Relaxed structures from a DFT study of an adatom of Au on free-standing monolayer 2H-MoSe2

They can include metastable forms and reference structures, such as a clean host or a free molecule. Learned potentials proposed many of the starting structures, and made any amorphous part.

A slab (AuMo36Se72, charge +2, net moment 1 μB), relaxed in r2SCAN+rVV10:
109
Lattice="19.822 0 0 -9.911 17.1663 0 0 0 19" pbc="T T F"
Se -0.008 1.918 6.726
Se 3.313 1.916 6.726
Se 6.608 1.906 6.728
Se 9.911 1.91 6.72
Se 13.216 1.907 6.72
Se 16.515 1.906 6.73
Se -1.652 4.77 6.723
Se 1.65 4.763 6.728
Se 4.958 4.772 6.725
Se 8.263 4.767 6.721
Se 11.561 4.766 6.719
Se 14.864 4.77 6.721
Se -3.306 7.627 6.72
Se -0.001 7.629 6.722
Se 3.307 7.627 6.721
Se 6.607 7.627 6.72
Se 9.911 7.63 6.72
Se 13.216 7.627 6.72
Se -4.955 10.488 6.722
Se -1.651 10.49 6.722
Se 1.65 10.488 6.72
Se 4.956 10.492 6.721
Se 8.261 10.486 6.723
Se 11.562 10.486 6.73
Se -6.601 13.34 6.726
Se 9.906 13.342 6.724
Se -3.308 13.351 6.728
Se -0.001 13.354 6.72
Se 3.307 13.351 6.72
Se 6.609 13.351 6.73
Se -4.943 16.215 6.725
Se -1.646 16.213 6.725
Se 1.651 16.211 6.72
Se 4.951 16.216 6.724
Se 8.249 16.213 6.724
Se -8.26 16.211 6.769
Mo 3.347 0.024 8.394
Mo 9.916 0.004 8.381
Mo 13.209 0.001 8.381
Mo 19.777 0.026 8.394
Mo -1.658 2.87 8.39
Mo 1.654 2.856 8.391
Mo 4.961 2.87 8.39
Mo 8.26 2.861 8.383
Mo 11.566 2.859 8.38
Mo 14.863 2.865 8.383
Mo -3.303 5.721 8.381
Mo -0.001 5.723 8.384
Mo 3.302 5.722 8.384
Mo 6.613 5.722 8.381
Mo 9.913 5.724 8.38
Mo 13.21 5.72 8.38
Mo -4.955 8.583 8.381
Mo -1.656 8.581 8.38
Mo 1.655 8.58 8.38
Mo 4.957 8.585 8.38
Mo 8.257 8.579 8.381
Mo 11.564 8.575 8.383
Mo -6.602 11.436 8.39
Mo -3.304 11.439 8.383
Mo 0.002 11.448 8.38
Mo 3.301 11.443 8.38
Mo 6.611 11.437 8.384
Mo 9.904 11.441 8.39
Mo -4.957 14.31 8.391
Mo -1.652 14.304 8.383
Mo 1.654 14.303 8.38
Mo 4.953 14.31 8.384
Mo 8.262 14.308 8.391
Mo 11.563 14.251 8.394
Mo -3.294 17.163 8.389
Mo 6.602 17.161 8.39
Se -8.26 16.211 9.933
Se 6.616 1.911 10.046
Se 9.914 1.91 10.041
Se 13.213 1.908 10.042
Se 16.507 1.911 10.045
Se -1.655 4.779 10.046
Se 1.65 4.772 10.045
Se 4.96 4.781 10.044
Se 8.265 4.77 10.041
Se 11.561 4.766 10.04
Se 14.863 4.772 10.041
Se -3.305 7.627 10.041
Se 0 7.633 10.04
Se 3.306 7.631 10.041
Se 6.606 7.628 10.041
Se 9.91 7.627 10.042
Se 13.218 7.624 10.041
Se -4.949 10.482 10.046
Se -1.647 10.489 10.04
Se 1.65 10.488 10.039
Se 4.952 10.491 10.041
Se 8.255 10.479 10.046
Se 11.562 10.477 10.044
Se -3.3 13.346 10.044
Se 3.304 13.349 10.041
Se 6.602 13.347 10.042
Se 0.002 13.352 10.041
Se -1.637 16.211 10.044
Se 1.651 16.21 10.041
Se 4.942 16.214 10.045
Se -0.012 1.927 10.052
Se 3.318 1.925 10.053
Se -6.595 13.331 10.052
Se 9.9 13.333 10.054
Se -4.933 16.215 10.053
Se 8.239 16.212 10.055
Au -8.258 16.211 12.281

A slab (AuMo36Se72, charge +1), relaxed in r2SCAN+rVV10:
109
Lattice="19.822 0 0 -9.911 17.1663 0 0 0 19" pbc="T T F"
Se 0 1.911 6.903
Se 3.311 1.909 6.904
Se 6.609 1.908 6.898
Se 9.911 1.908 6.895
Se 13.213 1.908 6.897
Se 16.512 1.909 6.903
Se -1.653 4.766 6.899
Se 1.654 4.766 6.9
Se 4.958 4.769 6.897
Se 8.261 4.767 6.895
Se 11.562 4.768 6.894
Se 14.865 4.769 6.895
Se -3.304 7.629 6.895
Se 0.001 7.629 6.895
Se 3.306 7.629 6.897
Se 6.608 7.628 6.897
Se 9.911 7.627 6.898
Se 13.215 7.627 6.895
Se -4.958 10.491 6.9
Se -1.652 10.492 6.895
Se 1.654 10.492 6.896
Se 4.96 10.492 6.902
Se 8.262 10.484 6.904
Se 11.562 10.484 6.903
Se 9.911 13.338 6.917
Se -6.604 13.351 6.903
Se -3.304 13.354 6.9
Se 0.001 13.353 6.897
Se 3.306 13.354 6.901
Se 6.606 13.351 6.904
Se -8.248 16.22 6.915
Se -4.951 16.218 6.904
Se -1.65 16.214 6.898
Se 1.651 16.214 6.897
Se 4.951 16.217 6.904
Se 8.248 16.219 6.914
Mo -0.001 0.008 8.563
Mo 3.326 0.013 8.572
Mo 6.615 0.002 8.56
Mo 9.912 0.002 8.555
Mo 13.208 0.003 8.559
Mo 16.497 0.013 8.57
Mo -1.652 2.86 8.562
Mo 1.652 2.86 8.563
Mo 4.962 2.866 8.559
Mo 8.261 2.862 8.554
Mo 11.561 2.862 8.554
Mo 14.861 2.866 8.558
Mo -3.305 5.722 8.554
Mo 0.001 5.722 8.554
Mo 3.307 5.722 8.556
Mo 6.61 5.721 8.554
Mo 9.912 5.72 8.553
Mo 13.213 5.721 8.553
Mo -1.651 8.583 8.552
Mo 1.653 8.583 8.553
Mo 4.959 8.582 8.556
Mo 8.258 8.576 8.559
Mo 11.565 8.576 8.558
Mo 14.866 8.581 8.555
Mo -6.608 11.446 8.563
Mo -3.303 11.445 8.555
Mo 0.001 11.445 8.554
Mo 3.305 11.445 8.556
Mo 6.611 11.446 8.564
Mo 9.912 11.416 8.571
Mo -8.252 14.303 8.563
Mo -4.955 14.306 8.563
Mo -1.65 14.307 8.556
Mo 1.652 14.308 8.557
Mo 4.957 14.306 8.564
Mo 8.253 14.304 8.564
Se -0.001 1.918 10.223
Se 3.314 1.925 10.22
Se 6.615 1.912 10.216
Se 9.912 1.909 10.213
Se 13.208 1.912 10.215
Se 16.508 1.925 10.219
Se -1.653 4.774 10.214
Se 1.653 4.774 10.215
Se 4.96 4.774 10.215
Se 8.261 4.768 10.212
Se 11.562 4.768 10.212
Se 14.864 4.774 10.214
Se -3.302 7.63 10.211
Se 0.001 7.631 10.211
Se 3.304 7.63 10.212
Se 6.605 7.623 10.215
Se 9.912 7.621 10.215
Se 13.218 7.623 10.214
Se -4.951 10.486 10.214
Se -1.65 10.489 10.211
Se 1.652 10.49 10.212
Se 4.953 10.487 10.216
Se 8.251 10.473 10.221
Se 11.574 10.471 10.22
Se -6.599 13.348 10.223
Se -3.298 13.35 10.215
Se 6.6 13.349 10.224
Se 0.001 13.35 10.213
Se 3.299 13.351 10.216
Se 9.912 13.354 10.206
Se -8.261 16.213 10.208
Se -4.935 16.213 10.22
Se -1.645 16.213 10.216
Se 1.646 16.213 10.216
Se 4.937 16.214 10.221
Se 8.26 16.214 10.21
Au 9.926 15.229 12.106

A slab (AuMo36Se72, charge +1), relaxed in r2SCAN+rVV10:
109
Lattice="19.822 0 0 -9.911 17.1663 0 0 0 19" pbc="T T F"
Se 0.009 1.92 6.73
Se 3.308 1.909 6.738
Se 6.609 1.909 6.731
Se 9.91 1.909 6.732
Se 13.211 1.909 6.74
Se 16.509 1.92 6.731
Se -1.652 4.767 6.738
Se 1.656 4.773 6.733
Se 4.958 4.769 6.732
Se 8.26 4.768 6.733
Se 11.561 4.768 6.733
Se 14.863 4.772 6.735
Se -3.304 7.629 6.734
Se 0.001 7.629 6.733
Se 3.305 7.629 6.733
Se 6.609 7.627 6.734
Se 9.91 7.627 6.734
Se 13.214 7.628 6.734
Se -4.956 10.489 6.734
Se -1.652 10.49 6.734
Se 1.653 10.49 6.734
Se 4.954 10.485 6.736
Se 8.259 10.486 6.742
Se 11.565 10.484 6.736
Se 6.6 13.337 6.733
Se 9.918 13.337 6.733
Se -6.608 13.351 6.739
Se -3.303 13.351 6.733
Se 0.001 13.351 6.734
Se 3.305 13.351 6.74
Se -8.244 16.212 6.731
Se -4.949 16.213 6.733
Se -1.651 16.213 6.732
Se 1.646 16.213 6.735
Se 4.94 16.212 6.733
Se 8.259 16.212 6.769
Mo 0.046 0.026 8.395
Mo 6.61 0.002 8.391
Mo 9.908 0.002 8.392
Mo 16.473 0.026 8.396
Mo 1.655 2.87 8.395
Mo 4.96 2.863 8.392
Mo 8.259 2.861 8.391
Mo 11.558 2.863 8.394
Mo 14.863 2.87 8.397
Mo 18.17 2.857 8.396
Mo 0.003 5.723 8.392
Mo 3.308 5.722 8.391
Mo 6.608 5.721 8.391
Mo 9.91 5.721 8.392
Mo 13.211 5.722 8.393
Mo 16.516 5.723 8.393
Mo -4.956 8.582 8.392
Mo -1.652 8.582 8.391
Mo 1.653 8.582 8.392
Mo 4.957 8.579 8.393
Mo 8.259 8.577 8.395
Mo 11.562 8.579 8.394
Mo -3.304 11.444 8.391
Mo 0.001 11.444 8.391
Mo 3.305 11.44 8.395
Mo 6.601 11.436 8.399
Mo 9.918 11.436 8.399
Mo 13.214 11.44 8.394
Mo -4.953 14.307 8.393
Mo -1.652 14.305 8.391
Mo 1.65 14.307 8.394
Mo 4.959 14.307 8.398
Mo 8.259 14.252 8.397
Mo 11.56 14.307 8.397
Mo -6.597 17.163 8.395
Mo 3.294 17.163 8.398
Se 8.26 16.213 9.92
Se 3.313 1.912 10.05
Se 6.611 1.908 10.05
Se -1.651 4.772 10.05
Se 8.259 4.767 10.05
Se 0 7.631 10.05
Se -1.652 10.49 10.048
Se -3.302 13.35 10.05
Se -1.652 16.213 10.049
Se 0.012 1.925 10.055
Se 9.907 1.909 10.051
Se 13.206 1.912 10.052
Se 16.507 1.925 10.056
Se 1.658 4.778 10.052
Se 4.959 4.769 10.05
Se 11.56 4.77 10.052
Se 14.862 4.778 10.053
Se -3.303 7.631 10.05
Se 3.304 7.628 10.05
Se 6.607 7.624 10.052
Se 9.911 7.625 10.052
Se 13.215 7.628 10.051
Se -4.953 10.489 10.051
Se 1.65 10.488 10.051
Se 4.949 10.479 10.055
Se 8.26 10.48 10.054
Se 11.57 10.48 10.055
Se -6.603 13.349 10.05
Se -0.002 13.35 10.05
Se 3.3 13.349 10.052
Se 6.598 13.333 10.058
Se 9.921 13.333 10.057
Se -8.237 16.214 10.055
Se -4.943 16.212 10.052
Se 1.639 16.211 10.054
Se 4.935 16.214 10.057
Au 8.268 16.226 12.27

A slab (AuMo36Se72, net moment 1 μB), relaxed in r2SCAN+rVV10:
109
Lattice="19.822 0 0 -9.911 17.1663 0 0 0 19" pbc="T T F"
Se 0 1.919 6.824
Se 3.304 1.927 6.813
Se 6.607 1.924 6.812
Se 9.911 1.923 6.81
Se 13.215 1.924 6.812
Se 16.519 1.927 6.813
Se -1.65 4.782 6.819
Se 1.651 4.782 6.819
Se 4.955 4.787 6.813
Se 8.259 4.785 6.81
Se 11.564 4.785 6.81
Se 14.868 4.787 6.813
Se -3.302 7.646 6.817
Se 0 7.645 6.818
Se 3.303 7.646 6.817
Se 6.605 7.646 6.813
Se 9.911 7.646 6.812
Se 13.217 7.646 6.813
Se -4.956 10.509 6.819
Se -1.652 10.507 6.818
Se 1.652 10.507 6.818
Se 4.957 10.509 6.819
Se 8.256 10.505 6.813
Se 11.566 10.505 6.813
Se -6.611 13.37 6.824
Se -3.306 13.368 6.819
Se 0 13.367 6.817
Se 3.307 13.368 6.819
Se 6.612 13.37 6.824
Se 9.911 13.369 6.826
Se -8.26 16.228 6.827
Se -4.952 16.227 6.813
Se -1.65 16.227 6.813
Se 1.651 16.227 6.813
Se 4.953 16.227 6.813
Se 8.26 16.228 6.827
Mo 0 0.015 8.488
Mo 3.315 0.023 8.466
Mo 6.611 0.016 8.47
Mo 9.911 0.016 8.469
Mo 13.212 0.016 8.47
Mo 16.507 0.023 8.466
Mo -1.652 2.875 8.478
Mo 1.652 2.875 8.478
Mo 4.957 2.88 8.47
Mo 8.26 2.878 8.467
Mo 11.563 2.878 8.467
Mo 14.865 2.88 8.47
Mo -3.304 5.738 8.473
Mo 0 5.738 8.476
Mo 3.304 5.738 8.473
Mo 6.608 5.739 8.469
Mo 9.911 5.738 8.467
Mo 13.215 5.739 8.469
Mo -4.955 8.599 8.473
Mo -1.651 8.599 8.475
Mo 1.652 8.599 8.475
Mo 4.956 8.599 8.473
Mo 8.258 8.597 8.47
Mo 11.565 8.597 8.47
Mo 9.911 11.448 8.466
Mo -6.609 11.461 8.478
Mo -3.303 11.461 8.476
Mo 0 11.46 8.475
Mo 3.304 11.461 8.476
Mo 6.61 11.461 8.478
Mo -8.26 14.322 8.488
Mo -4.957 14.323 8.478
Mo -1.651 14.322 8.473
Mo 1.652 14.322 8.473
Mo 4.958 14.323 8.478
Mo 8.261 14.322 8.488
Se 0 1.927 10.141
Se 3.31 1.927 10.13
Se 6.61 1.925 10.125
Se 9.911 1.925 10.125
Se 13.213 1.925 10.125
Se 16.512 1.927 10.13
Se -1.653 4.785 10.132
Se 1.654 4.785 10.132
Se 4.958 4.785 10.128
Se 8.26 4.784 10.125
Se 11.562 4.784 10.125
Se 14.864 4.785 10.128
Se -3.304 7.645 10.131
Se 0 7.646 10.133
Se 3.305 7.645 10.131
Se 6.608 7.644 10.128
Se 9.911 7.643 10.125
Se 13.214 7.644 10.128
Se -4.955 10.505 10.132
Se -1.651 10.507 10.133
Se 1.652 10.507 10.133
Se 4.956 10.505 10.132
Se 8.26 10.5 10.13
Se 11.563 10.5 10.13
Se -6.604 13.366 10.141
Se -3.302 13.369 10.132
Se 0 13.369 10.131
Se 3.303 13.369 10.132
Se 6.605 13.366 10.141
Se 9.911 13.366 10.144
Se -8.258 16.23 10.144
Se -4.949 16.233 10.13
Se -1.65 16.231 10.128
Se 1.65 16.231 10.128
Se 4.95 16.233 10.13
Se 8.258 16.23 10.144
Au 9.912 15.3 12.19

A slab (AuMo36Se72, charge +1), relaxed in HSE06:
109
Lattice="19.6876 0 0 -9.8438 17.05 0 0 0 19" pbc="T T F"
Se 0 1.898 6.878
Se 3.289 1.895 6.881
Se 6.565 1.896 6.876
Se 9.844 1.896 6.872
Se 13.123 1.896 6.876
Se 16.399 1.895 6.881
Se -1.642 4.734 6.875
Se 1.643 4.734 6.875
Se 4.925 4.736 6.873
Se 8.205 4.735 6.873
Se 11.483 4.735 6.873
Se 14.763 4.736 6.873
Se -3.283 7.577 6.871
Se 0 7.576 6.87
Se 3.283 7.577 6.871
Se 6.564 7.575 6.873
Se 9.844 7.575 6.876
Se 13.124 7.575 6.874
Se -4.925 10.419 6.875
Se -1.642 10.42 6.869
Se 1.642 10.42 6.869
Se 4.925 10.419 6.875
Se 8.207 10.413 6.881
Se 11.481 10.413 6.882
Se 9.844 13.246 6.892
Se -6.559 13.259 6.877
Se -3.282 13.264 6.874
Se 0 13.263 6.871
Se 3.282 13.264 6.874
Se 6.559 13.259 6.877
Se -8.191 16.11 6.891
Se -4.919 16.109 6.881
Se -1.639 16.105 6.873
Se 1.639 16.105 6.873
Se 4.919 16.109 6.881
Se 8.191 16.11 6.89
Mo -0.001 0.008 8.53
Mo 3.301 0.012 8.543
Mo 6.569 0.002 8.529
Mo 9.844 0.001 8.524
Mo 13.119 0.002 8.529
Mo 16.388 0.011 8.542
Mo -1.641 2.841 8.531
Mo 1.642 2.841 8.531
Mo 4.927 2.847 8.529
Mo 8.205 2.842 8.525
Mo 11.483 2.842 8.525
Mo 14.761 2.846 8.529
Mo 0 5.683 8.523
Mo 3.284 5.683 8.524
Mo 6.564 5.682 8.524
Mo 9.844 5.681 8.525
Mo 13.124 5.682 8.525
Mo 16.404 5.683 8.524
Mo -4.923 8.523 8.524
Mo -1.641 8.525 8.52
Mo 1.641 8.525 8.52
Mo 4.923 8.523 8.524
Mo 8.201 8.518 8.529
Mo 11.486 8.518 8.529
Mo 9.844 11.343 8.543
Mo -6.563 11.367 8.531
Mo -3.281 11.367 8.522
Mo 0 11.367 8.52
Mo 3.282 11.367 8.522
Mo 6.564 11.367 8.531
Mo -8.196 14.204 8.53
Mo -4.922 14.209 8.53
Mo -1.639 14.21 8.523
Mo 1.64 14.21 8.523
Mo 4.922 14.209 8.53
Mo 8.196 14.205 8.53
Se 0 1.906 10.182
Se 3.291 1.913 10.183
Se 6.57 1.898 10.179
Se 9.844 1.895 10.176
Se 13.119 1.898 10.179
Se 16.397 1.912 10.183
Se -1.642 4.742 10.176
Se 1.642 4.742 10.176
Se 4.925 4.742 10.177
Se 8.204 4.735 10.176
Se 11.484 4.735 10.177
Se 14.763 4.742 10.178
Se -3.279 7.579 10.173
Se 0 7.579 10.171
Se 3.28 7.579 10.173
Se 6.559 7.572 10.178
Se 9.844 7.57 10.18
Se 13.129 7.572 10.178
Se -4.917 10.416 10.176
Se -1.639 10.419 10.171
Se 1.639 10.419 10.171
Se 4.917 10.416 10.175
Se 8.192 10.402 10.184
Se 11.496 10.402 10.183
Se -6.552 13.256 10.181
Se -3.275 13.259 10.175
Se 0 13.259 10.173
Se 3.275 13.259 10.175
Se 6.553 13.256 10.181
Se 9.844 13.267 10.167
Se -8.208 16.1 10.168
Se -4.902 16.102 10.183
Se -1.634 16.102 10.177
Se 1.634 16.102 10.177
Se 4.902 16.102 10.183
Se 8.208 16.1 10.17
Au 9.86 15.131 12.131

A slab (AuMo36Se72, charge +1), relaxed in HSE06:
109
Lattice="19.6876 0 0 -9.8438 17.05 0 0 0 19" pbc="T T F"
Se 0.007 1.902 6.717
Se 3.283 1.895 6.716
Se 6.563 1.896 6.705
Se 9.844 1.896 6.705
Se 13.124 1.895 6.716
Se 16.4 1.902 6.717
Se -1.64 4.732 6.716
Se 1.644 4.738 6.71
Se 4.924 4.736 6.705
Se 8.204 4.736 6.703
Se 11.483 4.736 6.704
Se 14.763 4.738 6.709
Se -3.281 7.576 6.706
Se 0.001 7.576 6.706
Se 3.283 7.577 6.705
Se 6.564 7.577 6.704
Se 9.843 7.577 6.704
Se 13.125 7.577 6.705
Se -4.923 10.42 6.706
Se -1.64 10.419 6.704
Se 1.643 10.42 6.705
Se 4.922 10.416 6.709
Se 8.204 10.418 6.716
Se 11.485 10.416 6.71
Se -6.566 13.263 6.716
Se -3.282 13.262 6.706
Se 0.001 13.262 6.705
Se 3.285 13.263 6.716
Se 6.56 13.252 6.717
Se 9.847 13.252 6.718
Se -8.193 16.105 6.717
Se -4.919 16.104 6.71
Se -1.64 16.104 6.705
Se 1.638 16.104 6.709
Se 4.912 16.105 6.718
Se 8.203 16.103 6.762
Mo 0.041 0.024 8.38
Mo 6.566 0.002 8.358
Mo 9.841 0.002 8.357
Mo 16.365 0.024 8.38
Mo -1.64 2.839 8.372
Mo 4.927 2.844 8.359
Mo 8.203 2.843 8.355
Mo 11.48 2.844 8.359
Mo 1.644 2.852 8.369
Mo 14.763 2.852 8.369
Mo -3.284 5.685 8.361
Mo 0.003 5.685 8.361
Mo 3.285 5.685 8.357
Mo 6.564 5.683 8.355
Mo 9.843 5.683 8.355
Mo 13.122 5.685 8.357
Mo -4.922 8.525 8.356
Mo -1.64 8.524 8.356
Mo 1.642 8.525 8.356
Mo 4.923 8.522 8.357
Mo 8.204 8.52 8.359
Mo 11.484 8.522 8.357
Mo -6.563 11.364 8.361
Mo -3.281 11.367 8.356
Mo 0.001 11.367 8.356
Mo 3.282 11.364 8.361
Mo 6.556 11.359 8.369
Mo 9.851 11.359 8.369
Mo -8.205 14.21 8.372
Mo -4.919 14.21 8.361
Mo -1.64 14.209 8.356
Mo 1.638 14.21 8.361
Mo 4.925 14.21 8.372
Mo 8.203 14.161 8.38
Mo -6.552 17.048 8.369
Mo 3.271 17.048 8.369
Se 8.203 16.103 9.92
Se 0.014 1.918 10.025
Se 3.293 1.901 10.015
Se 6.567 1.897 10.009
Se 9.84 1.897 10.009
Se 13.114 1.901 10.014
Se 16.393 1.918 10.025
Se -1.64 4.745 10.013
Se 1.648 4.75 10.014
Se 4.927 4.739 10.009
Se 8.204 4.736 10.006
Se 11.481 4.739 10.009
Se 14.759 4.75 10.014
Se -3.281 7.582 10.008
Se 0.001 7.582 10.008
Se 3.282 7.578 10.008
Se 6.563 7.573 10.009
Se 9.845 7.573 10.009
Se 13.126 7.578 10.008
Se -4.918 10.418 10.008
Se -1.64 10.42 10.005
Se 1.638 10.418 10.008
Se 4.914 10.407 10.014
Se 8.203 10.406 10.014
Se 11.493 10.407 10.014
Se 6.549 13.238 10.025
Se 9.858 13.238 10.025
Se -6.554 13.257 10.013
Se -3.278 13.259 10.008
Se -0.003 13.259 10.008
Se 3.274 13.257 10.013
Se -8.176 16.103 10.025
Se -4.907 16.102 10.014
Se -1.64 16.103 10.008
Se 1.626 16.102 10.014
Se 4.895 16.103 10.025
Au 8.197 16.103 12.297

A slab (AuMo36Se72, net moment 1 μB), relaxed in HSE06:
109
Lattice="19.6876 0 0 -9.8438 17.05 0 0 0 19" pbc="T T F"
Se 4.922 4.736 6.75
Se 8.204 4.735 6.749
Se 6.562 7.577 6.749
Se 0.001 1.89 6.759
Se 3.282 1.896 6.752
Se 6.563 1.894 6.751
Se 9.845 1.894 6.75
Se 13.126 1.895 6.751
Se 16.407 1.896 6.752
Se -1.64 4.734 6.754
Se 1.64 4.734 6.753
Se 11.485 4.736 6.75
Se 14.766 4.737 6.751
Se -3.282 7.578 6.752
Se -0.001 7.577 6.752
Se 3.281 7.578 6.751
Se 9.844 7.577 6.751
Se 13.126 7.578 6.752
Se -4.924 10.422 6.756
Se -1.642 10.421 6.753
Se 1.64 10.42 6.752
Se 4.923 10.421 6.753
Se 8.202 10.418 6.751
Se 11.485 10.419 6.753
Se -6.567 13.263 6.761
Se -3.284 13.262 6.756
Se 0 13.261 6.752
Se 3.284 13.262 6.753
Se 6.567 13.263 6.759
Se 9.844 13.263 6.765
Se -8.205 16.102 6.765
Se -4.921 16.102 6.754
Se -1.64 16.102 6.752
Se 1.64 16.102 6.751
Se 4.922 16.103 6.752
Se 8.205 16.102 6.764
Mo 0 -0.001 8.418
Mo 3.288 0.005 8.401
Mo 6.565 0 8.402
Mo 9.844 0 8.401
Mo 13.124 0 8.401
Mo 16.4 0.004 8.4
Mo -1.64 2.84 8.406
Mo 1.642 2.841 8.406
Mo 4.924 2.844 8.401
Mo 8.204 2.842 8.4
Mo 11.485 2.842 8.4
Mo 14.766 2.844 8.401
Mo -3.281 5.684 8.402
Mo 0 5.683 8.402
Mo 3.282 5.683 8.401
Mo 6.563 5.683 8.4
Mo 9.844 5.682 8.4
Mo 13.125 5.684 8.401
Mo -4.922 8.525 8.403
Mo -1.641 8.525 8.402
Mo 1.64 8.525 8.401
Mo 4.922 8.524 8.4
Mo 8.202 8.522 8.401
Mo 11.485 8.523 8.402
Mo -3.282 11.367 8.404
Mo 0 11.367 8.402
Mo 3.281 11.367 8.402
Mo 6.564 11.366 8.405
Mo 9.843 11.358 8.401
Mo 13.123 11.367 8.408
Mo -8.204 14.209 8.419
Mo -4.923 14.209 8.408
Mo -1.64 14.208 8.403
Mo 1.641 14.209 8.402
Mo 4.923 14.21 8.405
Mo 8.204 14.208 8.417
Se 0.001 1.9 10.061
Se 3.286 1.899 10.055
Se 6.565 1.896 10.051
Se 9.845 1.895 10.051
Se 13.125 1.895 10.051
Se 16.403 1.898 10.054
Se -1.641 4.737 10.053
Se 1.642 4.738 10.053
Se 4.923 4.738 10.051
Se 8.204 4.736 10.05
Se 11.484 4.736 10.051
Se 14.765 4.737 10.052
Se -3.281 7.578 10.052
Se 0 7.578 10.052
Se 3.281 7.578 10.05
Se 6.562 7.576 10.051
Se 9.843 7.575 10.051
Se 13.125 7.576 10.052
Se -4.922 10.418 10.054
Se -1.64 10.419 10.053
Se 1.64 10.419 10.051
Se 4.921 10.417 10.052
Se 8.201 10.413 10.054
Se 11.483 10.414 10.055
Se -6.558 13.258 10.063
Se -3.279 13.262 10.055
Se 0.001 13.261 10.052
Se 3.28 13.261 10.052
Se 6.557 13.257 10.06
Se 9.843 13.264 10.068
Se -8.205 16.103 10.067
Se -4.917 16.106 10.055
Se -1.639 16.103 10.052
Se 1.64 16.103 10.052
Se 4.918 16.105 10.053
Se 8.206 16.101 10.067
Au 9.841 15.14 12.251

A slab (AuMo36Se72, charge -1), relaxed in r2SCAN+rVV10:
109
Lattice="19.822 0 0 -9.911 17.1663 0 0 0 19" pbc="T T F"
Se 0.001 1.889 6.795
Se 3.3 1.91 6.768
Se 6.606 1.906 6.77
Se 9.911 1.905 6.77
Se 13.217 1.906 6.77
Se 16.523 1.91 6.768
Se -1.648 4.763 6.779
Se 1.649 4.763 6.78
Se 4.953 4.771 6.772
Se 8.258 4.769 6.771
Se 11.564 4.769 6.771
Se 14.87 4.771 6.771
Se -3.302 7.631 6.777
Se 0 7.629 6.779
Se 3.302 7.631 6.778
Se 6.604 7.631 6.773
Se 9.911 7.631 6.772
Se 13.218 7.631 6.772
Se -4.959 10.497 6.782
Se -1.653 10.491 6.78
Se 1.653 10.491 6.78
Se 4.959 10.496 6.784
Se 8.254 10.492 6.771
Se 11.567 10.492 6.771
Se 0.001 13.349 6.777
Se -6.623 13.36 6.797
Se -3.31 13.351 6.781
Se 3.311 13.35 6.782
Se 6.624 13.36 6.798
Se 9.911 13.367 6.797
Se -8.274 16.202 6.794
Se -4.955 16.206 6.769
Se -1.651 16.208 6.772
Se 1.652 16.208 6.772
Se 4.956 16.206 6.769
Se 8.274 16.202 6.794
Mo 3.308 0.002 8.411
Mo 16.515 0.002 8.412
Mo 1.655 2.856 8.439
Mo 4.955 2.863 8.425
Mo 8.26 2.86 8.426
Mo 11.563 2.86 8.425
Mo 14.868 2.863 8.425
Mo 18.169 2.857 8.438
Mo -3.303 5.722 8.431
Mo 0 5.723 8.436
Mo 3.303 5.722 8.432
Mo 6.607 5.722 8.429
Mo 9.911 5.721 8.427
Mo 13.216 5.723 8.428
Mo -4.955 8.584 8.433
Mo -1.651 8.584 8.435
Mo 1.651 8.583 8.435
Mo 4.955 8.583 8.434
Mo 8.256 8.582 8.428
Mo 11.565 8.583 8.427
Mo -3.303 11.444 8.438
Mo 0 11.444 8.436
Mo 3.303 11.444 8.439
Mo 6.613 11.444 8.442
Mo 9.911 11.438 8.413
Mo 13.209 11.444 8.441
Mo -4.958 14.309 8.44
Mo -1.652 14.304 8.432
Mo 1.653 14.304 8.433
Mo 4.958 14.309 8.44
Mo -3.302 17.164 8.425
Mo 0.001 17.164 8.428
Mo 3.303 17.165 8.425
Mo 8.271 14.312 8.475
Mo 11.551 14.311 8.475
Mo 9.911 17.153 8.472
Se 0.001 1.913 10.11
Se 3.309 1.9 10.087
Se 6.607 1.907 10.08
Se 9.912 1.908 10.083
Se 13.216 1.907 10.08
Se 16.514 1.901 10.087
Se -1.653 4.766 10.091
Se 1.653 4.766 10.091
Se 4.956 4.766 10.087
Se 8.26 4.767 10.084
Se 11.563 4.767 10.084
Se 14.867 4.766 10.086
Se -3.305 7.628 10.089
Se 0 7.629 10.093
Se 3.304 7.628 10.09
Se 6.609 7.629 10.088
Se 9.911 7.629 10.082
Se 13.213 7.629 10.087
Se -4.958 10.49 10.093
Se -1.651 10.49 10.094
Se 1.651 10.49 10.094
Se 4.958 10.49 10.094
Se 8.268 10.488 10.091
Se 11.554 10.488 10.09
Se -6.603 13.349 10.113
Se 6.603 13.349 10.113
Se -3.304 13.354 10.092
Se 0 13.353 10.09
Se 3.305 13.354 10.093
Se 9.911 13.351 10.146
Se -8.257 16.214 10.141
Se -4.959 16.221 10.088
Se -1.653 16.214 10.086
Se 1.654 16.214 10.086
Se 4.959 16.221 10.088
Se 8.259 16.214 10.142
Au 9.911 15.251 12.232
